Relaxed point defects in Bi2WO6 (Aea2)

Each is one defect in a periodic cell, named by the atoms that it adds and removes. Nearby atoms may have rearranged, and its site needn't be the most stable one. Unless it was free, the lattice is the bulk crystal's, which may come from another functional.

Bi in place of one O atom (Bi17O47W8, charge +1), loosely relaxed in r2SCAN:
72
Lattice="5.4975 8.2774 2.7588 -5.4975 8.2774 2.7588 0 0 11.0352" pbc="T T T"
O 3.186 6.434 2.144
O 0.02 1.99 2.199
O -2.576 6.538 2.203
Bi -0.345 5.722 2.521
W -0.004 0.067 2.617
Bi 1.042 3.373 3.639
O 1.319 7.797 3.591
O -4.28 8.2 3.65
O -1.6 4.144 3.935
O -1.544 8.517 3.869
O 3.95 8.476 3.878
O -0.438 6.387 4.873
O 0.456 9.894 4.899
W 0.138 8.089 5.302
Bi -2.714 5.441 5.439
Bi 2.605 11.205 5.372
Bi -1.978 10.728 5.494
Bi -0.089 13.695 5.476
Bi 2.951 5.52 5.681
Bi -0.738 2.473 5.753
O -3.985 8.347 6.346
O 1.576 7.695 6.36
O -1.047 8.412 6.616
O -1.367 4.285 6.744
O 1.461 4.305 6.698
O 4.291 8.537 6.695
O -1.383 12.441 6.718
O 1.26 12.392 6.678
O 0.229 1.89 7.708
O 3.242 6.366 7.743
O -2.515 6.539 7.692
O 2.312 9.905 7.723
O -2.563 10.132 7.726
O -0.235 14.812 7.856
W 2.635 8.136 8.128
W -2.719 8.324 8.132
Bi -0.131 5.418 8.201
Bi 0.119 11.127 8.294
O -4.245 8.221 9.09
O 1.224 7.769 9.155
O 1.293 4.2 9.405
O 3.889 8.464 9.405
O -1.473 4.165 9.482
O -1.518 8.437 9.466
O -1.258 12.407 9.505
O 1.47 12.381 9.454
O 0.438 9.991 10.433
O -0.465 6.434 10.658
W -0.017 8.222 10.92
W -5.468 8.294 10.864
Bi -2.94 11.242 10.898
Bi 0.07 2.984 10.974
Bi -2.71 5.464 10.95
Bi -0.094 13.688 11.032
Bi 2.809 5.398 11.062
Bi 2.597 11.103 11.074
O 1.482 7.898 11.893
O -3.99 8.167 11.863
O 1.252 4.34 12.12
O -1.455 4.206 12.217
O 4.302 8.544 12.153
O -1.188 8.607 12.222
O -1.405 12.394 12.216
O 1.304 12.38 12.236
O 2.345 10.001 13.214
O -0.208 14.782 13.242
O -3.079 10.183 13.267
W 2.759 8.205 13.594
W -2.824 8.388 13.638
Bi 0.071 11.149 13.658
O -1.306 12.375 14.984
O 1.349 12.435 14.952

Bi in place of one O atom (Bi17O47W8, charge +3), relaxed in r2SCAN:
72
Lattice="5.4975 8.2774 2.7588 -5.4975 8.2774 2.7588 0 0 11.0352" pbc="T T T"
O 0.005 1.924 2.154
O -2.615 6.517 2.245
Bi -0.615 5.727 2.654
Bi 1.354 3.386 2.948
O 1.368 7.636 3.669
O -4.244 8.181 3.71
O 3.977 8.438 3.806
O -1.496 8.529 3.79
O -1.621 4.221 3.906
O 0.564 9.771 4.843
O -0.472 6.313 4.937
W 0.188 8.007 5.32
W 5.446 8.306 5.363
Bi -2.73 5.38 5.509
Bi 2.589 11.164 5.457
Bi -0.127 13.74 5.52
Bi 2.994 5.528 5.677
Bi -1.548 10.674 5.671
Bi -0.017 2.795 5.843
O -4.114 8.209 6.426
O 1.497 7.677 6.493
O -1.124 8.44 6.523
O 1.45 4.168 6.616
O 4.153 8.54 6.582
O 1.139 12.328 6.709
O -1.667 12.644 6.679
O -1.383 4.135 6.766
O -2.88 10.137 7.631
O -2.466 6.525 7.725
O 2.23 9.972 7.707
O 0.304 1.936 7.804
O -0.299 14.766 7.836
O 3.276 6.446 7.863
W -2.741 8.334 8.106
W 2.75 8.246 8.156
Bi -0.191 5.522 8.307
Bi 0.169 11.04 8.436
O -4.146 8.188 9.21
O 1.395 7.876 9.268
O -1.404 8.587 9.289
O 4.065 8.708 9.319
O 1.28 4.224 9.4
O -1.488 4.186 9.477
O 1.473 12.341 9.531
O -1.26 12.429 9.542
O -0.482 6.466 10.451
O 0.441 10.023 10.51
Bi -0.043 2.996 10.847
W -0.041 8.22 10.887
W 5.472 8.31 10.874
Bi -2.81 5.415 10.967
Bi 2.888 5.39 11.036
Bi -2.872 11.214 11.02
Bi -0.091 13.702 11.034
Bi 2.628 11.073 11.067
O 1.334 7.865 11.989
O -4.121 8.114 11.969
O 1.222 4.324 12.057
O -1.329 8.541 12.091
O 4.176 8.606 12.067
O -1.465 4.195 12.179
O -1.375 12.398 12.247
O 1.332 12.375 12.26
O 3.226 6.452 13.089
O -3.103 10.186 13.225
O -0.332 14.818 13.237
O 2.3 9.962 13.26
W 2.72 8.172 13.598
W -2.851 8.421 13.644
Bi 0.114 11.123 13.66
O -1.274 12.346 15.012
O 1.358 12.398 14.981

Bi in place of one O atom (Bi17O47W8, charge +5), loosely relaxed in r2SCAN:
72
Lattice="5.4975 8.2774 2.7588 -5.4975 8.2774 2.7588 0 0 11.0352" pbc="T T T"
O 0.223 1.829 2.207
Bi -0.551 5.95 2.342
O 3.043 6.426 2.293
Bi 0.975 3.429 3.289
O -1.079 4.17 3.649
O -1.436 8.511 3.714
O -4.166 8.041 3.758
O 1.381 8.111 3.769
O 4.089 8.524 3.758
O -0.307 6.408 4.861
O 0.256 10.086 5.043
W 0.137 8.097 5.31
Bi -1.797 10.613 5.367
Bi 2.715 11.262 5.392
Bi -0.033 13.648 5.536
Bi -2.648 5.484 5.642
Bi 2.957 5.415 5.716
Bi -0.028 2.657 6.075
O -1.275 8.49 6.443
O 1.425 7.848 6.508
O -4.153 7.959 6.46
O 4.166 8.494 6.536
O 1.457 4.081 6.741
O -1.245 12.234 6.696
O 1.529 12.498 6.733
O -1.34 4.17 6.76
O -3.093 10.094 7.466
O 3.164 6.413 7.705
O 2.417 10.012 7.745
O -2.433 6.534 7.789
O -0.404 14.675 7.771
O 0.172 1.91 8.013
W 2.761 8.26 8.137
W -2.753 8.366 8.089
W -0.044 16.456 8.115
Bi 0.243 11.151 8.319
Bi -0.139 5.554 8.399
O -1.392 8.706 9.212
O 1.423 7.928 9.282
O -4.117 8.264 9.272
O 4.143 8.558 9.29
O -1.473 4.205 9.463
O -1.266 12.352 9.547
O 1.457 12.504 9.512
O 1.308 4.245 9.56
O -0.498 6.546 10.49
O 0.456 10.102 10.497
Bi -0.017 2.986 10.886
Bi -2.826 5.466 10.858
W -0.035 8.348 10.87
Bi -0.114 13.684 11.023
Bi 2.646 11.109 11.058
Bi -2.828 11.202 11.129
Bi 2.85 5.363 11.169
O 1.27 7.961 12.048
O -4.148 8.111 12.026
O 4.108 8.378 12.037
O -1.378 8.654 12.037
O -1.436 4.304 12.115
O 1.322 12.4 12.215
O 1.223 4.236 12.306
O -1.399 12.414 12.286
O -2.576 6.517 13.182
O 2.448 10.057 13.17
O -0.218 14.706 13.266
O -3.171 10.182 13.356
W 2.77 8.245 13.62
W -2.86 8.401 13.629
Bi 0.183 11.144 13.644
W -0.032 16.477 13.654
O -1.263 12.334 14.993
O 1.402 12.422 14.96

Bi in place of one O atom (Bi17O47W8, charge -1), loosely relaxed in r2SCAN:
72
Lattice="5.4975 8.2774 2.7588 -5.4975 8.2774 2.7588 0 0 11.0352" pbc="T T T"
Bi -0.497 5.672 2.189
O -2.811 6.446 2.243
O 0.224 1.793 2.385
O -1.318 8.398 3.625
O 4.133 8.608 3.697
O -1.489 4.224 3.77
Bi 1.569 4.68 3.763
O 1.521 7.871 3.832
O -4.035 8.152 3.926
O 0.342 9.983 4.888
O -0.42 6.446 5.04
Bi -2.593 5.362 5.4
W 0.08 8.163 5.365
W -5.476 8.276 5.396
Bi -2.457 10.809 5.444
Bi 0.126 2.865 5.452
Bi 2.668 11.137 5.457
Bi -0.067 13.612 5.496
Bi 3.129 5.712 5.902
O 4.084 8.288 6.524
O -1.267 8.562 6.513
O -1.272 4.124 6.641
O 1.392 7.839 6.591
O -4.194 7.906 6.603
O -1.132 12.107 6.676
O 1.395 12.404 6.735
O 1.555 4.191 6.809
O -3.082 10.03 7.629
O 2.465 10.075 7.63
O -0.31 14.738 7.581
O 0.484 1.835 7.767
O -2.31 6.497 7.793
W -0.033 0.077 8.125
W -2.709 8.268 8.146
Bi -0.088 5.374 8.184
O 3.089 6.455 8.208
W 2.762 8.318 8.194
Bi 0.185 11.134 8.248
O -1.355 8.704 9.261
O 4.158 8.701 9.266
O -1.439 4.098 9.407
O 1.319 4.104 9.434
O -4.002 8.011 9.372
O 1.415 8.224 9.373
O -1.192 12.365 9.536
O 1.513 12.407 9.48
O -0.383 6.518 10.333
O 0.35 10.094 10.763
Bi 0.112 2.902 10.91
Bi -2.813 5.323 10.853
W -0.067 8.276 10.901
Bi 2.826 5.396 10.987
Bi -2.842 11.141 10.981
Bi 2.59 11.07 10.987
Bi -0.096 13.691 11.126
O 4.026 8.7 11.924
O 1.131 4.394 12.009
O -1.51 8.434 11.989
O -1.524 4.044 12.084
O 1.206 7.856 12.121
O -4.338 8.103 12.19
O 1.333 12.384 12.243
O -1.401 12.403 12.265
O 3.241 6.536 13.135
O 2.251 10.036 13.221
O -0.308 14.803 13.245
O -3.109 10.115 13.306
W 2.774 8.267 13.618
W -2.816 8.29 13.652
Bi 0.048 11.026 13.786
O 1.327 12.378 14.94
O -1.426 12.321 14.968

Bi in place of one O atom (Bi17O47W8, charge +4, atomic moments summing to 0.9 μB), loosely relaxed in r2SCAN:
72
Lattice="5.4975 8.2774 2.7588 -5.4975 8.2774 2.7588 0 0 11.0352" pbc="T T T"
O 0.086 1.907 2.206
O 3.124 6.405 2.217
O -2.624 6.506 2.21
Bi -0.631 5.833 2.547
Bi 1.196 3.443 3.129
O 1.331 7.902 3.702
O -4.239 8.138 3.706
O -1.468 4.236 3.829
O -1.493 8.507 3.766
O 4.003 8.496 3.798
O -0.401 6.372 4.932
O 0.386 9.977 4.982
W 0.165 8.061 5.323
W 5.449 8.239 5.35
Bi -1.738 10.584 5.429
Bi 2.648 11.192 5.435
Bi -2.687 5.366 5.493
Bi -0.093 13.668 5.518
Bi 2.981 5.455 5.687
Bi -0.021 2.701 5.957
O -4.115 8.074 6.401
O 1.491 7.764 6.47
O -1.176 8.496 6.516
O 4.19 8.513 6.58
O 1.449 4.114 6.667
O -1.373 12.326 6.71
O 1.331 12.399 6.736
O -1.378 4.126 6.756
O -3.034 10.114 7.524
O 3.215 6.419 7.738
O 2.33 9.979 7.705
O -2.439 6.539 7.771
O -0.377 14.719 7.792
O 0.24 1.91 7.906
W 2.757 8.246 8.139
W -2.757 8.341 8.1
Bi -0.19 5.536 8.335
Bi 0.174 11.098 8.348
O -4.164 8.209 9.218
O 1.402 7.891 9.253
O 4.092 8.625 9.317
O -1.439 8.674 9.275
O -1.493 4.189 9.462
O 1.289 4.24 9.475
O -1.268 12.381 9.542
O 1.454 12.396 9.507
O -0.507 6.513 10.43
O 0.439 10.042 10.5
Bi -0.038 3.003 10.86
Bi -2.811 5.44 10.911
W 5.468 8.243 10.881
W -0.037 8.273 10.88
Bi 2.626 11.089 11.031
Bi -0.095 13.689 11.021
Bi 2.865 5.377 11.099
Bi -2.859 11.208 11.074
O 1.319 7.882 11.999
O -4.111 8.106 11.971
O 4.157 8.464 12.074
O -1.34 8.572 12.088
O -1.443 4.252 12.157
O 1.216 4.287 12.167
O 1.324 12.388 12.226
O -1.393 12.409 12.258
O 2.364 10.003 13.202
O -0.282 14.75 13.245
O -3.135 10.188 13.289
W 2.738 8.204 13.604
W -2.869 8.41 13.622
Bi 0.16 11.125 13.64
O -1.278 12.319 14.995
O 1.38 12.404 14.963

Bi in place of one W atom (Bi17O48W7, charge -3), loosely relaxed in r2SCAN:
72
Lattice="5.4975 8.2774 2.7588 -5.4975 8.2774 2.7588 0 0 11.0352" pbc="T T T"
O 0.439 2.18 2.18
O 3.141 6.504 2.201
Bi 0.015 0.022 2.615
Bi -0.136 5.39 2.765
O 4.01 8.769 3.605
O -3.935 7.769 3.663
O 1.389 7.952 3.737
O -1.309 8.604 3.671
O -1.459 4.161 3.987
O 1.304 4.156 3.983
O -0.419 6.492 4.961
O 0.43 10.068 4.971
W -0.007 8.283 5.345
Bi -2.959 11.139 5.445
Bi 0.113 2.884 5.498
Bi 2.905 5.401 5.487
Bi 2.621 11.129 5.623
Bi -2.622 5.491 5.665
Bi -0.172 13.708 5.661
O 1.276 7.945 6.541
O -1.372 8.611 6.462
O 3.751 8.939 6.564
O -1.273 4.127 6.748
O 1.475 4.056 6.714
O -3.862 7.462 6.671
O -1.532 12.35 6.715
O 1.271 12.429 6.764
O -3.311 9.939 7.605
O 0.441 1.767 7.696
O 3.201 6.552 7.719
O -0.541 14.473 7.716
O -2.092 6.399 7.894
O 2.141 10.167 7.927
W -2.792 8.202 8.056
W 2.794 8.344 8.065
Bi -0.096 5.416 8.314
Bi 0.134 11.125 8.314
O 1.363 7.942 9.234
O -1.356 8.664 9.182
O -4.023 7.916 9.341
O 4.096 8.642 9.278
O -1.421 4.106 9.489
O 1.4 4.151 9.521
O 1.417 12.469 9.534
O -1.356 12.403 9.561
O -0.441 6.471 10.425
O 0.453 10.097 10.472
W -0.001 8.281 10.729
W -5.487 8.278 10.867
Bi -2.606 5.399 11.012
Bi 2.905 5.438 10.997
Bi 2.619 11.14 11.032
Bi -2.853 11.155 11.034
Bi -0.118 13.69 11.005
Bi 0.148 2.862 11.128
O -1.367 8.637 11.898
O 1.288 7.91 11.967
O -4.168 7.956 12.044
O 4.127 8.599 11.979
O -1.292 4.149 12.231
O 1.478 4.28 12.214
O -1.403 12.411 12.248
O 1.309 12.432 12.228
O -2.216 6.493 13.102
O 2.222 10.052 13.097
O -0.385 14.78 13.198
O -3.137 10.05 13.278
W -2.652 8.269 13.552
W 2.679 8.283 13.554
Bi 0.133 11.189 13.817
O -1.312 12.438 14.976
O 1.501 12.397 14.985

Bi in place of one W atom (Bi17O48W7, charge -1), relaxed in r2SCAN:
72
Lattice="5.4975 8.2774 2.7588 -5.4975 8.2774 2.7588 0 0 11.0352" pbc="T T T"
O 0.499 1.954 2.24
O 3.151 6.504 2.181
Bi 0 0.003 2.544
Bi -0.135 5.392 2.781
O -4.029 7.823 3.673
O 1.386 7.934 3.713
O -1.377 8.616 3.708
O 4.034 8.72 3.669
O -1.448 4.143 3.991
O 1.307 4.136 3.985
O -0.426 6.497 4.949
O 0.43 10.06 4.942
W 0 8.281 5.345
Bi 0.099 2.876 5.519
Bi 2.858 5.417 5.527
Bi -2.88 11.147 5.525
Bi -0.118 13.685 5.549
Bi -2.644 5.473 5.606
Bi 2.633 11.114 5.611
O 1.342 7.946 6.485
O -1.335 8.614 6.495
O -3.977 7.624 6.567
O 3.978 8.94 6.571
O -1.313 4.128 6.747
O 1.441 4.117 6.741
O -1.465 12.435 6.746
O 1.285 12.439 6.747
O 0.441 1.771 7.704
O 3.228 6.564 7.671
O -3.249 9.994 7.659
O -2.224 6.432 7.8
O 2.2 10.127 7.797
O -0.494 14.604 7.77
W -2.791 8.236 8.075
W 2.789 8.329 8.075
Bi -0.133 5.41 8.292
Bi 0.122 11.152 8.295
O 1.393 7.944 9.213
O -1.399 8.623 9.217
O -4.072 7.92 9.295
O 4.068 8.65 9.297
O -1.42 4.097 9.5
O 1.335 4.139 9.51
O -1.349 12.417 9.529
O 1.417 12.453 9.513
O -0.422 6.479 10.432
O 0.44 10.073 10.442
W 0 8.275 10.775
W -5.495 8.279 10.869
Bi 0.14 2.878 11.047
Bi -2.605 5.392 11.041
Bi 2.888 5.416 11.032
Bi 2.609 11.143 11.033
Bi -2.866 11.157 11.031
Bi -0.121 13.692 11.027
O -4.155 7.927 12.016
O 1.331 7.929 11.961
O -1.339 8.616 11.956
O 4.155 8.621 12.016
O -1.283 4.122 12.244
O 1.472 4.158 12.249
O 1.312 12.43 12.242
O -1.437 12.419 12.253
O -2.259 6.489 13.16
O -3.157 10.04 13.227
O 2.254 10.053 13.153
O -0.434 14.782 13.211
W -2.691 8.27 13.569
W 2.696 8.278 13.567
Bi 0.142 11.17 13.811
O -1.288 12.438 15.008
O 1.461 12.431 15.011

Bi in place of one W atom (Bi17O48W7, charge -2, atomic moments summing to 0.9 μB), loosely relaxed in r2SCAN:
72
Lattice="5.4975 8.2774 2.7588 -5.4975 8.2774 2.7588 0 0 11.0352" pbc="T T T"
O 0.488 2.061 2.211
O 3.148 6.507 2.186
Bi -0.001 0.007 2.577
Bi -0.135 5.391 2.776
O -3.99 7.785 3.639
O 3.99 8.759 3.64
O 1.367 7.935 3.706
O -1.356 8.608 3.703
O -1.446 4.144 3.995
O 1.309 4.138 3.983
O 0.429 10.063 4.948
O -0.423 6.492 4.959
W 0.002 8.28 5.344
Bi 0.107 2.881 5.513
Bi 2.88 5.414 5.51
Bi -2.905 11.137 5.492
Bi -2.638 5.483 5.637
Bi 2.627 11.11 5.636
Bi -0.137 13.698 5.597
O 1.338 7.95 6.489
O -1.332 8.611 6.495
O -3.902 7.562 6.6
O 3.897 8.988 6.608
O -1.3 4.122 6.749
O 1.453 4.095 6.735
O -1.491 12.397 6.733
O 1.279 12.439 6.758
O -3.266 9.973 7.639
O 0.448 1.768 7.704
O 3.232 6.578 7.677
O -2.168 6.41 7.843
O 2.152 10.153 7.844
O -0.511 14.512 7.75
W -2.794 8.218 8.066
W 2.794 8.348 8.071
Bi -0.118 5.404 8.302
Bi 0.116 11.148 8.301
O 1.371 7.951 9.206
O -1.389 8.63 9.21
O -4.068 7.914 9.301
O 4.063 8.658 9.31
O -1.421 4.092 9.496
O 1.358 4.136 9.516
O -1.358 12.417 9.547
O 1.411 12.463 9.524
O -0.422 6.47 10.426
O 0.439 10.084 10.45
W -0.001 8.276 10.747
W -5.491 8.279 10.871
Bi -2.599 5.39 11.036
Bi 2.892 5.43 11.025
Bi 2.608 11.141 11.033
Bi -2.86 11.153 11.035
Bi -0.121 13.692 11.022
Bi 0.148 2.861 11.084
O 1.323 7.918 11.944
O -1.344 8.62 11.931
O -4.15 7.928 12.014
O 4.153 8.62 12.012
O -1.282 4.124 12.242
O 1.477 4.204 12.236
O 1.309 12.435 12.238
O -1.429 12.422 12.252
O -2.225 6.483 13.132
O 2.221 10.056 13.119
O -3.146 10.04 13.243
O -0.425 14.785 13.206
W -2.669 8.263 13.557
W 2.675 8.283 13.554
Bi 0.138 11.18 13.817
O -1.297 12.446 14.997
O 1.476 12.421 15.002

W in place of one O atom (Bi16O47W9, charge +2), loosely relaxed in r2SCAN:
72
Lattice="5.4975 8.2774 2.7588 -5.4975 8.2774 2.7588 0 0 11.0352" pbc="T T T"
O 0.355 1.745 2.184
O -2.815 6.375 2.156
W 2.883 4.542 2.712
Bi 0.101 5.441 2.999
O 4.16 8.615 3.595
O -1.304 8.25 3.7
O -4.118 7.848 3.793
O 1.527 7.892 3.859
O -1.364 4.056 4.052
O 0.341 9.979 4.942
O -0.206 6.334 5.122
W 5.374 8.19 5.319
W 0.064 8.202 5.378
Bi -2.972 10.188 5.399
Bi 0.489 14.008 5.358
Bi -2.561 5.351 5.534
Bi 2.72 11.187 5.527
Bi 0.068 2.753 5.626
Bi 2.803 5.674 5.705
O 3.993 8.583 6.397
O -4.336 7.857 6.544
O -1.334 8.437 6.495
O 1.461 4.14 6.641
O 1.362 7.968 6.63
O 1.357 12.53 6.708
O -1.346 4.009 6.788
O -1.558 12.299 6.788
O -3.197 9.941 7.636
O 0.43 1.89 7.681
O 2.293 10.163 7.713
O -0.546 14.725 7.662
O -2.432 6.387 7.78
O 3.157 6.553 7.921
W -2.771 8.176 8.147
W 2.718 8.388 8.141
Bi -0.143 5.374 8.24
Bi 0.121 11.175 8.338
O 4.199 8.817 9.128
O -1.382 8.561 9.203
O 1.371 4.189 9.398
O -4.044 7.983 9.373
O 1.501 8.138 9.422
O -1.386 4.07 9.498
O 1.432 12.439 9.509
O -1.34 12.498 9.501
O -0.323 6.497 10.393
O 0.203 10.117 10.51
Bi 2.851 5.612 10.703
W -0.095 8.293 10.886
W 5.414 8.391 10.857
Bi -2.802 11.231 10.928
Bi -2.502 5.407 11.042
Bi -0.047 13.745 11.025
Bi 0.196 2.984 11.07
Bi 2.569 11.141 11.118
O 3.959 8.715 11.893
O -1.547 8.412 11.976
O 1.554 4.383 12.11
O 1.165 8.094 12.123
O -4.359 8.162 12.137
O -1.421 12.487 12.218
O -1.299 4.094 12.269
O 1.295 12.471 12.298
O 2.947 6.536 13.106
O -0.437 14.906 13.17
O 2.192 10.122 13.352
O -3.037 10.046 13.462
W 2.706 8.347 13.598
W -2.745 8.251 13.662
Bi 0.062 11.261 13.845
O 1.445 12.473 15.018
O -1.26 12.823 14.954

W in place of one O atom (Bi16O47W9, charge +4), loosely relaxed in r2SCAN:
72
Lattice="5.4975 8.2774 2.7588 -5.4975 8.2774 2.7588 0 0 11.0352" pbc="T T T"
O 3.07 6.504 2.196
O -2.476 6.481 2.375
W 0.011 3.693 2.474
Bi -0.19 6.66 2.65
O 1.342 8.077 3.714
O -1.424 8.556 3.728
O -1.278 3.734 3.825
O 1.339 3.841 3.775
O 4.096 8.569 3.836
O -4.2 8.422 3.883
O -0.376 6.458 4.87
O 0.181 10.149 5.093
W -0.032 8.274 5.351
Bi -0.02 13.579 5.401
Bi -2.613 5.343 5.564
Bi 2.858 5.45 5.562
Bi 2.372 10.871 5.587
Bi -2.399 10.892 5.663
Bi 0.143 2.718 5.81
O 1.324 8.007 6.488
O -1.391 8.476 6.524
O 4.116 8.747 6.468
O -4.251 8.34 6.599
O -1.312 4.075 6.72
O 1.473 4.192 6.694
O 1.334 12.385 6.737
O -1.356 12.406 6.756
O -2.589 6.462 7.608
O 3.178 6.533 7.601
O 2.273 10.081 7.76
O -2.851 10.134 7.876
O 0.358 1.89 7.976
O -0.247 14.714 8.032
W -2.807 8.267 8.081
W 2.799 8.299 8.083
W -0.049 16.462 8.061
Bi -0.1 5.468 8.326
Bi 0.11 11.131 8.323
O 1.454 7.926 9.252
O -1.404 8.355 9.302
O 4.119 8.629 9.291
O -1.409 4.063 9.442
O 1.352 4.142 9.366
O -4.138 8.029 9.392
O 1.403 12.445 9.533
O -1.279 12.488 9.511
Bi 0.153 2.592 10.31
O -0.285 6.34 10.5
O 0.317 10.058 10.487
W -0.039 8.218 10.761
Bi -2.686 11.186 10.917
Bi -2.603 5.267 11.025
Bi 2.549 11.056 11.037
Bi -0.058 13.69 10.99
Bi 2.871 5.324 11.091
O 1.316 7.986 12.012
O -1.355 8.379 12.039
O 4.132 8.682 12.099
O 1.343 3.682 12.184
O -1.309 3.897 12.184
O -4.266 7.958 12.184
O -1.392 12.431 12.246
O 1.345 12.443 12.274
O -3.05 10.121 13.046
O 2.31 10.122 13.244
O -0.566 14.738 13.443
W 2.854 8.324 13.519
W -2.895 8.342 13.551
W 0.003 16.47 13.566
Bi 0.126 11.098 13.71
O 1.375 12.393 15.008
O -1.327 12.336 15.063

W in place of one O atom (Bi16O47W9, charge +6), loosely relaxed in r2SCAN:
72
Lattice="5.4975 8.2774 2.7588 -5.4975 8.2774 2.7588 0 0 11.0352" pbc="T T T"
O 0.319 1.713 2.24
W 3.012 4.608 2.285
O -2.505 6.394 2.285
O 2.667 6.429 2.349
Bi -0.445 5.651 2.723
O 4.202 8.433 3.635
O -1.329 8.546 3.668
O -4.049 7.858 3.775
O 1.516 8.127 3.918
O -1.325 4.145 3.986
O -0.305 6.492 4.935
O 0.391 10.064 5.033
W 5.4 8.142 5.352
W 0.05 8.278 5.412
Bi -2.577 5.379 5.547
Bi -3.035 10.141 5.479
Bi 2.695 11.208 5.5
Bi 0.548 14.073 5.559
Bi 0.055 2.687 5.723
Bi 2.874 5.586 5.805
O 3.984 8.366 6.435
O -1.403 8.508 6.49
O 1.454 4.106 6.623
O -4.268 7.895 6.551
O 1.293 7.927 6.674
O 1.422 12.542 6.747
O -1.801 12.617 6.711
O -1.347 4.036 6.802
O -3.244 10.001 7.646
O 2.332 10.141 7.709
O -0.341 14.637 7.691
O 0.346 1.814 7.785
O -2.423 6.407 7.829
O 3.02 6.429 8.027
W 2.727 8.408 8.136
Bi -0.184 5.446 8.213
W -2.771 8.196 8.169
Bi 0.111 11.168 8.357
O 4.196 8.718 9.149
O -1.387 8.587 9.22
O 1.341 4.205 9.376
O -4.061 7.998 9.379
O 1.538 8.157 9.449
O -1.391 4.135 9.498
O 1.471 12.404 9.513
O -1.304 12.46 9.53
Bi 2.744 5.725 10.242
O -0.25 6.553 10.43
O 0.25 10.149 10.43
Bi -2.632 5.409 10.94
W -0.049 8.34 10.885
W 5.428 8.265 10.898
Bi 0.126 3.015 11.022
Bi 2.668 11.148 11.021
Bi -2.796 11.166 10.97
Bi 0.025 13.678 11.033
O -1.521 8.512 11.966
O 3.989 8.479 11.975
O 1.517 4.388 12.121
O -4.286 7.945 12.121
O -1.315 4.199 12.234
O 1.193 8.229 12.175
O -1.421 12.452 12.223
O 1.377 12.432 12.271
O -0.456 14.801 13.148
O -3.191 10.095 13.331
O 2.46 10.19 13.452
W -2.723 8.37 13.595
W 2.717 8.382 13.664
Bi 0.286 11.08 13.809
O 1.459 12.491 15.006
O -1.262 12.161 15.051

W in place of one O atom (Bi16O47W9, charge +8), loosely relaxed in r2SCAN:
72
Lattice="5.4975 8.2774 2.7588 -5.4975 8.2774 2.7588 0 0 11.0352" pbc="T T T"
O 0.371 1.799 2.233
O 3.227 6.506 2.233
W 2.847 4.768 2.291
O -2.528 6.377 2.412
Bi -0.495 5.618 2.771
O -4.145 8.078 3.634
O 1.452 7.928 3.725
O 4.093 8.641 3.743
O -1.481 8.631 3.821
O 2.234 4.246 3.882
O -1.355 4.113 3.997
O -1.08 12.278 4.738
O -0.376 6.488 4.933
O 0.499 9.98 4.936
W 5.391 8.22 5.244
W 0.081 8.242 5.385
Bi 0.669 14.054 5.433
Bi -2.628 5.336 5.539
Bi 2.693 11.169 5.514
Bi 0.112 2.728 5.681
Bi -2.978 9.943 5.654
Bi 2.803 5.639 5.88
O -4.027 8.05 6.298
O 1.404 7.881 6.547
O 4.132 8.388 6.515
O -1.3 8.545 6.57
O 1.402 4.193 6.7
O 1.374 12.501 6.728
O -1.378 3.972 6.786
O -0.348 14.73 7.587
O 0.481 1.809 7.709
O 2.31 10.149 7.655
O -2.462 6.352 7.779
O -3.142 9.961 7.809
O 3.044 6.449 8.024
W 2.772 8.453 8.113
Bi -0.178 5.36 8.167
W -2.766 8.107 8.236
Bi 0.092 11.124 8.385
O 4.153 8.803 9.21
O -4.177 7.868 9.282
O 1.508 8.16 9.34
O 1.318 4.17 9.385
O -1.468 8.399 9.4
O -1.398 4.049 9.482
O 1.433 12.365 9.529
O -1.298 12.495 9.463
Bi 2.7 5.794 10.148
O -0.117 6.476 10.448
O 0.209 10.073 10.423
Bi -2.569 5.373 10.878
W 0.037 8.252 10.896
W 5.466 8.307 10.904
Bi 0.084 2.918 10.966
Bi -2.799 11.143 10.984
Bi 2.631 11.124 10.994
Bi 0.027 13.675 11.037
O -4.159 7.921 12.011
O 1.449 8.135 12.047
O 1.662 4.269 12.086
O -1.294 8.366 12.135
O 4.148 8.737 12.086
O -1.254 4.173 12.192
O -1.431 12.495 12.249
O 1.364 12.434 12.289
O -3.089 10.122 13.164
O -0.568 14.872 13.23
O 2.263 10.231 13.525
W -2.722 8.404 13.571
W 2.697 8.49 13.618
Bi 0.174 11.214 13.891
O 1.506 12.529 14.99
